Relaxed surfaces of Cu3In2 (P-3m1)

Miller indices refer to the conventional cell with roughly a = 4.3 Å, c = 5.5 Å. A slab's termination, or an adsorbate's site, needn't be the most stable one. Unless it was free, the lattice is the bulk crystal's, which may come from another functional.

A (11-20) slab with CO added as an adsorbate (1 C, 12 Cu, 8 In and 1 O atoms), relaxed in r2SCAN with the first 10 atoms held:
22
Lattice="5.3652 0 0 0 7.324 0 0 0 20.6828" pbc="T T F"
In 3.469 1.292 5.743
In 1.896 6.032 5.743
Cu 0.685 1.131 6.054
Cu 0 3.662 6.085
Cu 4.68 6.193 6.054
In 1.846 2.445 8.003
Cu 4.585 2.369 8.006
In 3.519 4.879 8.003
Cu 0.78 4.955 8.006
Cu 0 0 8.186
Cu 0.005 3.663 9.976
In 3.515 1.216 10.176
Cu 0.752 1.251 10.211
In 1.845 6.105 10.18
Cu 4.606 6.071 10.212
Cu 4.67 2.573 12.107
Cu 0.677 4.775 12.116
Cu 5.339 0.007 12.251
In 1.903 2.413 12.376
In 3.448 4.944 12.403
C 5.304 0.053 14.08
O 5.275 0.08 15.22

A (11-20) slab with CO added as an adsorbate (1 C, 12 Cu, 8 In and 1 O atoms), relaxed in r2SCAN with the first 10 atoms held:
22
Lattice="5.3652 0 0 0 7.324 0 0 0 20.6828" pbc="T T F"
In 3.469 1.292 5.743
In 1.896 6.032 5.743
Cu 0.685 1.131 6.054
Cu 0 3.662 6.085
Cu 4.68 6.193 6.054
In 1.846 2.445 8.003
Cu 4.585 2.369 8.006
In 3.519 4.879 8.003
Cu 0.78 4.955 8.006
Cu 0 0 8.186
In 3.521 1.191 10.11
Cu 5.349 3.656 10.059
Cu 0.763 1.243 10.192
In 1.856 6.07 10.201
Cu 4.601 6.051 10.196
In 1.943 2.763 12.051
Cu 5.078 0.048 12.244
Cu 4.655 2.571 12.219
Cu 0.579 4.964 12.193
In 3.421 5.213 12.697
C 4.718 1.309 13.719
O 4.652 1.276 14.874

A (11-20) slab (12 Cu and 8 In atoms), relaxed in r2SCAN with the first 10 atoms held:
20
Lattice="5.3652 0 0 0 7.324 0 0 0 20.6828" pbc="T T F"
In 3.469 1.292 5.743
In 1.896 6.032 5.743
Cu 0.685 1.131 6.054
Cu 0 3.662 6.085
Cu 4.68 6.193 6.054
In 1.846 2.445 8.003
Cu 4.585 2.369 8.006
In 3.519 4.879 8.003
Cu 0.78 4.955 8.006
Cu 0 0 8.186
Cu 0.005 3.671 10.006
In 3.52 1.222 10.191
Cu 0.781 1.293 10.187
Cu 4.587 6.029 10.177
In 1.848 6.101 10.204
Cu 5.348 0.002 12.118
Cu 4.686 2.549 12.132
Cu 0.685 4.796 12.153
In 1.907 2.382 12.461
In 3.474 4.994 12.504
